Relaxed point defects in CaPdO3 (Pnma)

Each is one defect in a periodic cell, named by the atoms that it adds and removes. Nearby atoms may have rearranged, and its site needn't be the most stable one. Unless it was free, the lattice is the bulk crystal's, which may come from another functional.

La in place of one Ca atom (Ca39LaO120Pd40, charge +1), relaxed in r2SCAN:
200
Lattice="5.6057 7.6466 -10.6663 5.6057 -7.6466 -10.6663 -11.2114 7.6466 -5.3331" pbc="T T T"
O 3.012 5.728 -24.582
Ca -0.392 5.701 -23.895
O 1.114 4.237 -22.976
O 1.088 7.253 -22.993
O 3.914 4.234 -22.354
O -1.693 7.232 -22.35
Ca 2.423 5.72 -21.435
Ca 8.755 1.911 -21.27
Pd -0.002 3.816 -21.333
Pd 5.604 3.823 -21.334
Pd -0.002 7.614 -21.297
Ca -2.432 9.552 -21.2
O 0.211 5.718 -20.744
O 7.291 0.413 -20.31
O 1.697 3.406 -20.316
O 7.29 3.409 -20.31
O 1.699 8.043 -20.31
O 4.501 0.416 -19.682
O 10.055 0.37 -19.743
O -1.108 3.404 -19.682
O 4.501 3.406 -19.683
O -1.105 8.047 -19.666
O -2.598 5.731 -19.24
O 3.004 5.731 -19.238
Ca 0.391 1.912 -18.773
Ca 6 1.912 -18.766
Ca 0.391 9.558 -18.773
Pd 2.805 0.003 -18.665
Pd 8.386 -0.014 -18.67
Pd -2.801 3.819 -18.67
Pd 2.805 3.82 -18.665
Pd -2.805 7.641 -18.663
Pd 2.804 7.642 -18.663
Pd -2.805 11.473 -18.664
Ca -0.389 5.727 -18.541
O -3.011 1.91 -18.094
O 2.605 1.911 -18.091
O 8.261 1.913 -18.092
O -3.007 9.557 -18.093
O -4.498 4.249 -17.666
O -4.5 7.233 -17.65
O 1.107 7.232 -17.65
O -4.499 11.881 -17.651
O 1.108 -0.408 -17.648
O 6.707 -0.415 -17.65
O 1.109 4.232 -17.648
O 6.708 4.239 -17.649
O 3.912 -0.414 -17.018
O -1.699 4.23 -17.014
O 3.913 4.236 -17.018
O -1.697 7.231 -17.015
O -0.197 1.912 -16.572
O 5.409 1.911 -16.571
O -0.203 9.558 -16.576
Ca 2.415 -1.91 -16.116
Ca 8.021 -1.916 -16.107
Ca -3.186 5.742 -16.115
Ca 2.416 5.733 -16.115
Pd 0.002 -0.001 -16
Pd 5.604 0 -15.999
Pd 0.002 3.825 -16
Pd 5.605 3.822 -15.998
Pd 0 7.647 -16.003
Ca -2.404 1.912 -15.902
Ca 3.19 1.912 -15.891
Ca -2.416 9.558 -15.893
O 0.202 -1.912 -15.43
O 5.808 -1.913 -15.431
O -5.404 5.738 -15.438
O 0.202 5.736 -15.43
O 5.809 5.735 -15.431
O -5.404 13.378 -15.437
O 7.301 -4.239 -14.985
O -3.916 0.417 -14.978
O 1.694 0.416 -14.983
O 7.298 0.406 -14.977
O -3.916 3.407 -14.979
O 1.694 3.408 -14.983
O 7.3 3.414 -14.98
O -3.911 8.061 -14.983
O 1.694 8.059 -14.99
O -3.911 11.055 -14.983
O 4.497 0.414 -14.353
O 4.498 3.408 -14.352
O -1.106 8.062 -14.351
O -1.106 11.055 -14.352
O -1.104 0.413 -14.348
O -1.103 3.41 -14.349
O 3.002 -1.909 -13.917
O -2.594 5.742 -13.915
O 3.003 5.731 -13.917
La -5.301 1.913 -13.408
Ca 0.391 1.911 -13.441
Ca 5.991 1.91 -13.443
Ca -5.22 9.559 -13.448
Ca 0.386 9.558 -13.446
Pd 2.804 -3.82 -13.349
Pd -2.781 -0.022 -13.331
Pd 2.802 0.001 -13.336
Pd -2.78 3.845 -13.332
Pd 2.802 3.822 -13.336
Pd 2.804 7.642 -13.348
Pd -2.801 7.65 -13.334
Pd -2.801 11.466 -13.334
Ca -0.374 -1.923 -13.229
Ca 5.216 -1.9 -13.239
Ca -0.374 5.747 -13.228
Ca 5.216 5.721 -13.239
Ca -5.998 5.77 -13.229
O -2.963 1.912 -12.757
O 2.603 1.911 -12.76
O -3.005 9.558 -12.76
O 1.113 -3.412 -12.317
O 1.108 -0.415 -12.318
O -4.517 4.217 -12.327
O 1.108 4.237 -12.318
O -4.492 7.233 -12.31
O 1.113 7.234 -12.317
O 3.912 -3.403 -11.704
O -1.694 -0.427 -11.683
O 3.911 -0.412 -11.689
O -1.694 4.249 -11.684
O 3.911 4.234 -11.688
O -7.289 4.253 -11.695
O -7.303 7.239 -11.686
O -1.692 7.235 -11.687
O 3.912 7.225 -11.703
O -7.302 11.882 -11.687
O 5.383 -5.736 -11.248
O -0.204 1.91 -11.241
O 5.403 1.911 -11.241
O -5.808 9.558 -11.245
O -0.194 9.557 -11.242
O -5.793 1.912 -11.131
Ca 2.416 -1.908 -10.784
Ca -3.183 5.748 -10.769
Ca 2.417 5.731 -10.783
Pd 5.609 -3.807 -10.705
Pd 0.002 -0.002 -10.668
Pd 5.605 0.002 -10.67
Pd 0.002 3.824 -10.669
Pd 5.605 3.821 -10.67
Pd -0.002 7.645 -10.667
Pd 5.609 7.63 -10.704
Pd -5.607 7.654 -10.666
Ca 3.189 1.912 -10.559
Pd -5.609 3.856 -10.632
Ca -8.025 9.558 -10.56
Ca -2.411 9.558 -10.557
Ca -2.405 1.911 -10.532
O 0.203 -1.913 -10.094
O 0.203 5.734 -10.094
O -5.395 5.752 -10.077
O 1.691 0.417 -9.652
O 1.691 3.407 -9.651
O -3.908 3.426 -9.644
O -3.909 8.064 -9.65
O 4.448 -4.191 -9.078
O -1.108 0.411 -9.019
O 4.498 0.411 -9.017
O -6.712 3.42 -9.002
O -1.109 3.411 -9.019
O 4.498 3.413 -9.017
O -6.714 8.065 -9.016
O 2.994 -1.902 -8.576
O -8.204 5.736 -8.574
O -2.602 5.738 -8.572
O 2.995 5.727 -8.574
Ca 0.381 1.912 -8.109
Pd 2.78 -3.808 -8.003
Pd 2.795 0.005 -8.002
Pd -2.803 3.827 -7.997
Pd 2.795 3.819 -8.001
Pd -8.407 7.648 -8.003
Ca -0.39 -1.909 -7.892
Ca -5.995 5.742 -7.875
Ca -0.39 5.732 -7.892
O -3.004 1.911 -7.429
O 2.597 1.912 -7.425
O 1.106 -0.414 -6.985
O -4.499 4.238 -6.984
O 1.106 4.238 -6.985
O -10.104 7.219 -6.999
O -1.694 -0.415 -6.352
O -7.302 4.238 -6.35
O -1.694 4.237 -6.352
O -7.306 7.24 -6.347
O -0.202 1.911 -5.909
Ca 2.416 -1.908 -5.442
Ca -8.792 5.725 -5.45
Pd 0 0 -5.338
Pd -5.606 3.823 -5.337
Pd 0 3.822 -5.337
Ca -2.415 1.911 -5.228
O 1.696 0.414 -4.319
O -3.912 3.41 -4.323
O -1.107 0.409 -3.692
O -1.107 3.413 -3.692
Ca 0.383 1.91 -2.789
O -3.003 1.911 -2.125
